Relaxed point defects in BaSr7Zn8O16 (Pm)

Each is one defect in a periodic cell, named by the atoms that it adds and removes. Nearby atoms may have rearranged, and its site needn't be the most stable one. Unless it was free, the lattice is the bulk crystal's, which may come from another functional.

One interstitial H atom (Ba4HO64Sr28Zn32, charge +1), loosely relaxed in r2SCAN:
129
Lattice="-0.064 6.7163 11.4267 0.064 6.7163 -11.4267 -11.6705 6.7163 0.0454" pbc="T T T"
O -3.143 10.098 -8.659
O -8.976 13.438 -8.651
O -0.242 6.722 -8.479
O -6.08 10.07 -8.478
Sr -7.611 11.693 -7.277
Sr -1.731 8.407 -7.209
Zn -4.573 10.093 -7.242
Zn -10.398 13.437 -7.23
O -4.267 8.43 -6.256
O -10.063 11.739 -6.243
O -4.339 11.755 -6.217
O -10.065 15.136 -6.241
H -6.283 13.452 -5.644
O -1.386 6.723 -5.194
O -7.378 10.054 -5.24
O -1.522 10.081 -5.221
O -7.138 13.442 -5.181
Zn -1.235 5.021 -4.162
Ba -4.118 6.72 -4.227
Zn -1.234 8.424 -4.163
Sr -9.917 10.076 -4.199
Sr -4.025 10.073 -4.201
Ba -9.98 13.432 -4.202
Zn -7.069 8.403 -4.147
Zn -7.037 11.547 -4.082
O -5.593 4.96 -2.871
O -5.592 8.483 -2.872
O -5.567 11.689 -2.863
O -11.417 8.477 -2.839
O -11.418 11.693 -2.846
O -11.418 15.183 -2.847
O -2.631 5.005 -2.711
O -2.629 8.441 -2.71
O -8.459 8.458 -2.697
O -8.455 11.726 -2.725
O -2.609 11.7 -2.691
O -8.459 15.15 -2.729
Zn -4.13 5.025 -1.46
Sr -1.141 6.719 -1.457
Zn -4.129 8.419 -1.46
Sr -6.952 13.443 -1.451
Sr -1.129 3.375 -1.446
Sr -6.976 6.722 -1.434
Zn -9.955 8.425 -1.44
Sr -6.96 10.062 -1.389
Sr -1.122 10.07 -1.444
Zn -9.952 11.737 -1.445
Zn -4.104 11.721 -1.43
Zn -9.952 15.145 -1.443
O -10.279 6.724 -0.455
O -4.46 6.722 -0.473
O -10.265 13.44 -0.469
O -4.438 13.437 -0.48
O -4.441 3.373 -0.405
O -10.249 10.086 -0.399
O -4.438 10.07 -0.404
O -10.248 16.794 -0.396
O -1.393 1.68 0.496
O -7.223 5.046 0.523
O -1.394 5.047 0.496
O -7.223 8.394 0.525
O -1.394 8.39 0.495
O -7.226 11.773 0.495
O -1.397 11.756 0.496
O -7.226 15.103 0.499
Zn -1.73 3.363 1.506
Sr -4.725 5.042 1.513
Zn -7.554 6.719 1.521
Zn -1.723 6.718 1.508
Sr -10.567 8.397 1.528
Sr -4.725 8.401 1.516
Zn -7.562 10.103 1.503
Zn -1.73 10.072 1.506
Sr -10.56 11.766 1.532
Sr -4.718 11.759 1.524
Zn -7.552 13.436 1.52
Zn -1.722 13.434 1.504
Sr -10.558 15.11 1.531
Sr -4.717 15.116 1.523
Zn -7.56 16.774 1.506
Sr -10.569 18.48 1.528
O -3.203 6.72 2.78
O -9.043 10.086 2.757
O -3.207 10.059 2.769
O -9.033 13.437 2.781
O -3.198 13.436 2.769
O -9.042 16.79 2.757
O -0.304 3.359 2.935
O -0.305 6.722 2.946
O -6.147 10.091 2.946
O -0.304 10.082 2.935
O -6.167 6.721 3.014
O -6.131 13.437 2.962
Sr -1.765 5.031 4.216
Zn -4.604 6.72 4.174
Sr -1.767 8.411 4.216
Sr -7.675 8.468 4.15
Zn -10.463 10.082 4.194
Zn -4.64 10.065 4.183
Sr -7.622 11.772 4.235
Sr -1.795 11.751 4.217
Zn -10.456 13.438 4.196
Zn -4.62 13.439 4.184
Sr -7.62 15.102 4.232
Zn -10.461 16.793 4.193
O -4.412 8.403 5.211
O -10.174 11.736 5.186
O -4.333 11.728 5.168
O -10.172 15.139 5.188
O -1.457 6.722 6.241
O -7.444 10.105 6.189
O -1.587 10.08 6.204
O -7.3 13.438 6.24
Sr -9.98 10.098 7.229
Sr -4.09 10.087 7.226
Ba -10.017 13.428 7.227
Zn -1.277 5.009 7.265
Ba -4.074 6.721 7.286
Zn -1.278 8.435 7.263
Zn -7.101 8.606 7.342
Zn -7.136 11.754 7.282
O -5.628 8.47 8.563
O -11.483 11.684 8.589
O -2.672 8.456 8.735
O -8.523 11.706 8.734
Sr -1.185 6.719 9.979
Zn -4.167 8.438 9.997
Sr -7.027 10.091 10.033
Zn -10.021 11.738 9.988

One interstitial H atom (Ba4HO64Sr28Zn32, charge -1), relaxed in r2SCAN:
129
Lattice="-0.064 6.7163 11.4267 0.064 6.7163 -11.4267 -11.6705 6.7163 0.0454" pbc="T T T"
O -3.111 10.081 -8.665
O -8.917 13.372 -8.715
O -6.046 10.067 -8.504
O -0.182 6.729 -8.444
Zn -4.543 10.078 -7.257
Zn -10.274 13.429 -7.257
Sr -7.478 11.754 -7.187
Sr -1.725 8.408 -7.13
O -9.678 15.073 -6.373
O -4.336 8.409 -6.273
O -4.417 11.759 -6.291
O -10.052 11.727 -6.23
H 0.013 8.771 -5.331
O -1.54 6.619 -5.194
O -7.345 10.071 -5.192
O -1.932 10.264 -5.247
O -7.186 13.428 -5.174
Zn -1.267 4.989 -4.153
Ba -4.1 6.724 -4.224
Zn -1.155 8.514 -4.215
Sr -9.898 10.084 -4.181
Sr -4.139 10.086 -4.228
Zn -1.3 11.732 -4.157
Ba -10.031 13.484 -4.218
Zn -7.081 8.406 -4.148
Zn -7.091 11.744 -4.145
O -5.603 4.969 -2.858
O -5.615 8.455 -2.851
O -11.441 8.469 -2.832
O -2.624 8.466 -2.764
O -11.445 11.679 -2.834
O -5.622 11.7 -2.843
O -2.649 4.959 -2.692
O -8.484 8.437 -2.702
O -8.5 11.717 -2.714
O -2.644 11.768 -2.654
O -11.465 15.139 -2.651
O -8.479 15.152 -2.701
Zn -4.15 5.004 -1.462
Sr -6.971 6.715 -1.464
Sr -1.166 6.723 -1.473
Zn -4.121 8.431 -1.493
Zn -4.155 11.748 -1.451
Sr -1.144 3.358 -1.431
Zn -9.978 8.416 -1.442
Sr -6.987 10.077 -1.446
Sr -1.164 10.075 -1.441
Zn -9.98 11.743 -1.438
Sr -6.999 13.433 -1.449
Zn -9.957 15.124 -1.393
O -10.285 6.71 -0.464
O -4.409 6.724 -0.49
O -4.461 13.445 -0.452
O -4.435 3.352 -0.408
O -10.257 10.071 -0.394
O -4.413 10.075 -0.423
O -10.221 13.411 -0.393
O -10.212 16.804 -0.358
O -1.358 1.67 0.513
O -7.181 5.033 0.475
O -1.363 5.027 0.52
O -7.196 8.391 0.476
O -1.38 8.388 0.506
O -7.197 11.763 0.486
O -1.359 11.772 0.519
O -7.225 15.101 0.501
Zn -1.669 3.341 1.543
Sr -4.68 5.033 1.505
Zn -7.504 6.71 1.481
Zn -1.673 6.709 1.515
Sr -10.503 8.389 1.543
Sr -4.663 8.399 1.481
Zn -7.513 10.075 1.493
Zn -1.673 10.081 1.513
Sr -4.683 11.76 1.507
Zn -7.532 13.425 1.515
Sr -4.695 15.111 1.518
Zn -7.531 16.794 1.506
Sr -10.522 18.459 1.534
Sr -10.523 11.739 1.551
Zn -1.664 13.441 1.553
Sr -10.517 15.105 1.552
O -8.989 10.096 2.731
O -3.164 6.724 2.766
O -3.161 10.074 2.751
O -8.997 13.427 2.798
O -3.17 13.431 2.78
O -8.993 16.778 2.78
O -6.082 6.717 2.898
O -0.258 6.719 2.949
O -6.083 10.09 2.91
O -0.261 10.07 2.945
O -6.11 13.423 2.943
O -0.262 3.335 2.987
Sr -1.783 5.044 4.225
Zn -4.604 6.734 4.155
Sr -7.471 8.392 4.224
Sr -1.744 8.4 4.228
Zn -10.376 9.996 4.212
Zn -4.587 10.082 4.156
Sr -7.587 11.735 4.235
Sr -1.752 11.759 4.243
Zn -10.417 13.406 4.207
Zn -4.61 13.421 4.175
Sr -7.576 15.109 4.241
Zn -10.408 16.79 4.202
O -4.341 8.424 5.156
O -10.127 11.694 5.189
O -4.349 11.724 5.165
O -10.138 15.122 5.188
O -1.462 6.742 6.23
O -7.349 10.081 6.232
O -1.601 10.053 6.201
O -7.312 13.43 6.246
Ba -4.201 6.708 7.194
Sr -9.94 10.047 7.249
Sr -4.155 10.073 7.21
Ba -10.051 13.426 7.229
Zn -7.143 8.407 7.276
Zn -1.316 8.421 7.275
Zn -7.133 11.739 7.279
O -5.663 8.462 8.564
O -11.515 11.652 8.566
O -2.709 8.442 8.725
O -8.545 11.712 8.726
Sr -1.215 6.719 9.982
Zn -4.212 8.415 9.965
Sr -7.048 10.07 9.988
Zn -10.046 11.719 9.98

One interstitial H atom (Ba4HO64Sr28Zn32, charge +1), loosely relaxed in HSE06:
129
Lattice="-0.064 6.7163 11.4267 0.064 6.7163 -11.4267 -11.6705 6.7163 0.0454" pbc="T T T"
O -3.167 10.098 -8.663
O -9.007 13.438 -8.663
O -0.265 6.721 -8.472
O -6.108 10.068 -8.469
Sr -7.638 11.698 -7.284
Sr -1.763 8.4 -7.215
Zn -4.597 10.09 -7.23
Zn -10.421 13.437 -7.221
O -4.264 8.427 -6.243
O -10.061 11.742 -6.227
O -4.337 11.758 -6.21
O -10.061 15.133 -6.232
H -6.272 13.445 -5.627
O -1.387 6.721 -5.203
O -7.383 10.053 -5.245
O -1.529 10.082 -5.23
O -7.133 13.44 -5.185
Zn -1.214 5.019 -4.172
Ba -4.087 6.723 -4.209
Zn -7.045 8.403 -4.153
Zn -1.214 8.423 -4.172
Sr -9.88 10.06 -4.186
Sr -4 10.071 -4.193
Ba -9.956 13.448 -4.18
Zn -7.022 11.548 -4.091
O -5.561 4.962 -2.882
O -5.562 8.48 -2.881
O -11.39 11.692 -2.862
O -5.541 11.694 -2.883
O -11.393 15.183 -2.859
O -11.39 8.473 -2.85
O -2.603 5.002 -2.703
O -2.603 8.441 -2.703
O -8.432 8.45 -2.686
O -8.437 11.729 -2.723
O -2.588 11.707 -2.689
O -8.435 15.148 -2.718
Sr -1.088 3.369 -1.453
Sr -1.106 6.721 -1.467
Zn -4.103 8.42 -1.45
Sr -1.088 10.074 -1.453
Sr -6.922 13.436 -1.462
Zn -4.103 5.023 -1.45
Sr -6.937 6.719 -1.449
Zn -9.931 8.423 -1.43
Sr -6.926 10.065 -1.408
Zn -9.93 11.734 -1.435
Zn -4.086 11.724 -1.429
Zn -9.931 15.141 -1.435
O -4.457 6.722 -0.463
O -10.269 13.437 -0.457
O -4.444 13.438 -0.472
O -4.44 3.369 -0.399
O -10.279 6.721 -0.444
O -10.25 10.083 -0.39
O -4.439 10.073 -0.398
O -10.25 16.792 -0.39
O -1.398 1.681 0.489
O -7.221 5.046 0.514
O -1.392 5.05 0.486
O -7.221 8.396 0.514
O -1.391 8.393 0.486
O -7.224 11.771 0.488
O -1.398 11.762 0.489
O -7.223 15.104 0.487
Zn -1.751 3.367 1.496
Sr -4.754 5.038 1.52
Zn -7.576 6.721 1.513
Zn -1.738 6.722 1.499
Sr -10.604 8.404 1.531
Sr -4.753 8.404 1.521
Zn -7.584 10.101 1.496
Zn -1.751 10.075 1.496
Sr -10.59 11.757 1.536
Sr -4.749 11.758 1.532
Zn -7.577 13.438 1.508
Zn -1.747 13.438 1.502
Sr -10.59 15.118 1.536
Sr -4.749 15.116 1.533
Zn -7.584 16.773 1.496
Sr -10.604 18.471 1.532
O -3.225 6.721 2.763
O -9.067 10.082 2.755
O -3.231 10.06 2.765
O -9.063 13.437 2.772
O -3.231 13.437 2.764
O -9.067 16.792 2.755
O -0.334 3.361 2.95
O -0.334 10.081 2.95
O -6.189 6.722 3.019
O -0.327 6.721 2.953
O -6.172 10.091 2.958
O -6.16 13.438 2.968
Sr -7.702 8.461 4.143
Sr -1.798 5.038 4.213
Zn -4.612 6.72 4.169
Sr -1.798 8.403 4.213
Zn -10.486 10.082 4.206
Zn -4.661 10.068 4.197
Sr -7.651 11.775 4.227
Sr -1.827 11.757 4.212
Zn -10.48 13.437 4.209
Zn -4.65 13.438 4.196
Sr -7.652 15.101 4.228
Zn -10.485 16.795 4.206
O -4.407 8.4 5.218
O -10.17 11.737 5.203
O -4.328 11.731 5.184
O -10.171 15.139 5.199
O -1.461 6.721 6.233
O -7.448 10.108 6.183
O -1.594 10.077 6.197
O -7.304 13.438 6.229
Sr -9.945 10.083 7.24
Sr -4.064 10.086 7.233
Ba -9.985 13.451 7.24
Zn -1.256 5.011 7.257
Ba -4.053 6.722 7.272
Zn -1.256 8.432 7.258
Zn -7.088 8.61 7.336
Zn -7.107 11.756 7.273
O -5.607 8.467 8.546
O -11.451 11.686 8.573
O -2.653 8.452 8.738
O -8.499 11.709 8.736
Sr -1.151 6.722 9.97
Zn -4.151 8.435 9.998
Sr -6.991 10.097 10.019
Zn -9.995 11.736 9.996

One interstitial H atom (Ba4HO64Sr28Zn32, charge -1), relaxed in HSE06:
129
Lattice="-0.064 6.7163 11.4267 0.064 6.7163 -11.4267 -11.6705 6.7163 0.0454" pbc="T T T"
O -3.137 10.082 -8.673
O -8.948 13.367 -8.728
O -6.072 10.067 -8.496
O -0.206 6.726 -8.44
Zn -10.298 13.422 -7.253
Zn -4.563 10.077 -7.247
Sr -7.511 11.751 -7.193
Sr -1.739 8.412 -7.135
O -9.689 15.064 -6.368
O -4.329 8.408 -6.257
O -4.41 11.76 -6.277
O -10.051 11.726 -6.217
H -11.638 15.51 -5.318
O -1.535 6.623 -5.201
O -7.35 10.071 -5.202
O -1.914 10.268 -5.245
O -7.188 13.428 -5.183
Zn -1.246 4.99 -4.16
Ba -4.067 6.722 -4.218
Zn -7.06 8.407 -4.159
Zn -1.139 8.512 -4.222
Sr -9.865 10.083 -4.174
Sr -4.105 10.086 -4.217
Zn -7.07 11.742 -4.156
Ba -9.997 13.484 -4.218
O -5.576 4.972 -2.868
O -5.59 8.452 -2.862
O -5.597 11.701 -2.855
O -11.416 8.466 -2.842
O -2.601 8.462 -2.751
O -11.418 11.684 -2.846
O -2.622 4.966 -2.683
O -8.459 8.435 -2.696
O -8.475 11.72 -2.708
O -11.444 15.132 -2.662
O -8.458 15.149 -2.699
O -2.619 11.775 -2.644
Zn -4.125 5.006 -1.452
Sr -6.939 6.716 -1.468
Sr -1.13 6.724 -1.473
Zn -4.1 8.428 -1.485
Sr -6.956 10.076 -1.453
Sr -6.968 13.433 -1.455
Sr -1.111 3.358 -1.439
Zn -9.954 8.415 -1.436
Sr -1.129 10.075 -1.447
Zn -9.958 11.739 -1.431
Zn -4.136 11.747 -1.445
Zn -9.937 15.121 -1.391
O -10.285 6.709 -0.458
O -4.412 6.724 -0.479
O -4.438 3.352 -0.401
O -10.26 10.069 -0.387
O -4.418 10.074 -0.417
O -10.227 13.409 -0.387
O -4.464 13.444 -0.446
O -10.219 16.801 -0.352
O -1.356 1.671 0.503
O -7.181 5.032 0.466
O -1.363 5.028 0.512
O -7.197 8.391 0.471
O -1.378 8.389 0.498
O -7.198 11.761 0.478
O -1.36 11.77 0.513
O -7.226 15.101 0.49
Zn -1.689 3.341 1.534
Sr -4.711 5.034 1.512
Zn -7.523 6.707 1.478
Zn -1.695 6.71 1.511
Sr -10.535 8.388 1.548
Sr -4.694 8.398 1.485
Zn -7.536 10.075 1.489
Zn -1.695 10.08 1.51
Sr -4.715 11.759 1.512
Zn -7.554 13.423 1.508
Zn -1.687 13.444 1.544
Sr -4.726 15.111 1.524
Zn -7.555 16.794 1.496
Sr -10.554 18.457 1.537
Sr -10.554 11.739 1.556
Sr -10.548 15.103 1.559
O -9.021 10.097 2.724
O -3.189 10.073 2.744
O -3.191 6.724 2.76
O -9.025 13.426 2.79
O -3.198 13.432 2.772
O -9.022 16.776 2.771
O -6.107 6.717 2.909
O -6.107 10.091 2.92
O -0.283 3.337 2.992
O -0.283 6.72 2.958
O -0.286 10.068 2.955
O -6.135 13.421 2.951
Sr -1.811 5.04 4.223
Zn -4.624 6.734 4.166
Sr -7.501 8.392 4.216
Sr -1.775 8.401 4.225
Zn -10.398 9.996 4.225
Zn -4.605 10.083 4.167
Sr -7.622 11.734 4.229
Sr -1.782 11.763 4.237
Zn -10.438 13.406 4.219
Zn -4.631 13.421 4.186
Sr -7.608 15.108 4.232
Zn -10.428 16.788 4.212
O -4.34 8.423 5.169
O -10.121 11.697 5.203
O -4.344 11.726 5.18
O -10.136 15.12 5.203
O -1.468 6.745 6.22
O -7.358 10.083 6.223
O -1.607 10.054 6.197
O -7.314 13.431 6.236
Ba -4.172 6.71 7.201
Sr -9.917 10.049 7.25
Sr -4.121 10.073 7.221
Ba -10.015 13.425 7.237
Zn -1.344 5.027 7.268
Zn -7.122 8.41 7.264
Zn -1.296 8.421 7.268
Zn -7.111 11.739 7.267
O -5.638 8.46 8.553
O -11.489 11.654 8.558
O -2.685 8.438 8.733
O -8.52 11.714 8.73
Sr -1.183 6.719 9.981
Zn -4.19 8.415 9.973
Sr -7.017 10.071 9.976
Zn -10.021 11.718 9.987

One interstitial H atom (Ba4HO64Sr28Zn32, atomic moments summing to 0.6 μB), loosely relaxed in HSE06:
129
Lattice="-0.064 6.7163 11.4267 0.064 6.7163 -11.4267 -11.6705 6.7163 0.0454" pbc="T T T"
O -3.158 10.079 -8.687
O -9.004 13.45 -8.662
O -0.261 6.721 -8.484
O -6.099 10.086 -8.441
Sr -1.731 8.408 -7.216
Zn -4.565 10.083 -7.233
Sr -7.607 11.75 -7.217
Zn -10.416 13.454 -7.215
O -4.207 11.745 -6.252
O -4.231 8.425 -6.239
O -10.077 11.749 -6.228
O -10.166 15.164 -6.239
O -7.39 13.914 -5.42
O -1.391 6.718 -5.213
O -7.447 9.91 -5.228
O -1.51 10.078 -5.229
H -6.936 13.116 -5.037
Zn -1.189 5.023 -4.182
Ba -4.068 6.713 -4.212
Zn -1.186 8.413 -4.186
Sr -9.867 10.059 -4.188
Sr -3.964 10.054 -4.188
Ba -9.887 13.447 -4.192
Zn -7.04 8.338 -4.126
Zn -6.969 11.403 -4.074
O -5.55 4.967 -2.878
O -5.547 8.44 -2.865
O -11.393 8.464 -2.86
O -11.374 11.693 -2.867
O -11.378 15.18 -2.865
O -5.51 11.585 -2.796
O -2.594 5 -2.714
O -8.43 8.406 -2.655
O -2.591 8.436 -2.712
O -8.418 11.656 -2.681
O -2.585 11.711 -2.707
O -8.428 15.179 -2.696
Sr -1.091 3.365 -1.474
Zn -4.092 5.018 -1.45
Sr -1.086 6.717 -1.483
Sr -1.078 10.075 -1.469
Sr -6.92 13.415 -1.498
Sr -6.928 6.704 -1.429
Zn -9.941 8.412 -1.428
Zn -4.082 8.407 -1.441
Sr -6.912 10.031 -1.38
Zn -9.923 11.719 -1.434
Zn -4.061 11.703 -1.412
Zn -9.923 15.149 -1.436
O -4.439 6.711 -0.452
O -10.266 13.437 -0.464
O -4.43 13.438 -0.479
O -4.427 3.362 -0.408
O -10.301 6.718 -0.435
O -4.388 10.049 -0.365
O -10.28 10.072 -0.387
O -10.263 16.799 -0.386
O -1.397 1.679 0.47
O -7.215 5.044 0.514
O -1.397 5.054 0.465
O -7.221 8.403 0.545
O -1.377 8.394 0.47
O -7.207 11.784 0.484
O -1.4 11.764 0.471
O -7.211 15.113 0.494
Zn -1.749 3.369 1.475
Sr -4.741 5.042 1.53
Zn -7.567 6.71 1.522
Zn -1.743 6.727 1.487
Sr -10.605 8.411 1.53
Sr -4.736 8.405 1.531
Zn -7.576 10.132 1.499
Zn -1.742 10.077 1.48
Sr -10.6 11.775 1.526
Sr -4.736 11.764 1.531
Zn -7.567 13.448 1.509
Zn -1.739 13.439 1.49
Sr -10.582 15.126 1.536
Sr -4.742 15.12 1.519
Zn -7.564 16.786 1.518
Sr -10.591 18.481 1.54
O -9.083 10.129 2.729
O -3.219 6.727 2.759
O -3.209 10.078 2.756
O -3.216 13.442 2.759
O -9.061 13.452 2.766
O -9.051 16.806 2.767
O -0.339 3.375 2.924
O -0.328 6.728 2.935
O -0.322 10.089 2.934
O -6.158 6.721 2.984
O -6.147 10.126 2.95
O -6.147 13.451 2.971
Sr -7.701 8.504 4.069
Sr -1.81 5.046 4.208
Zn -4.635 6.734 4.198
Sr -1.797 8.408 4.214
Zn -10.5 10.108 4.193
Zn -4.633 10.078 4.192
Sr -7.653 11.799 4.238
Sr -1.811 11.759 4.208
Zn -10.488 13.449 4.199
Zn -4.632 13.446 4.193
Sr -7.657 15.112 4.231
Zn -10.477 16.805 4.204
O -4.289 8.425 5.197
O -4.303 11.741 5.179
O -10.191 11.756 5.195
O -10.204 15.14 5.196
O -1.464 6.719 6.218
O -1.572 10.082 6.195
O -7.485 10.203 6.171
O -7.304 13.422 6.214
Zn -1.259 5.021 7.245
Ba -4.136 6.693 7.245
Zn -1.267 8.417 7.243
Sr -9.945 10.087 7.222
Sr -4.043 10.076 7.222
Ba -9.985 13.445 7.229
Zn -7.098 8.667 7.287
Zn -7.105 11.774 7.286
O -5.615 8.474 8.522
O -11.444 11.69 8.56
O -2.668 8.443 8.709
O -8.498 11.726 8.754
Sr -1.169 6.718 9.951
Zn -4.159 8.428 9.974
Sr -6.99 10.083 10.014
Zn -10 11.741 9.996
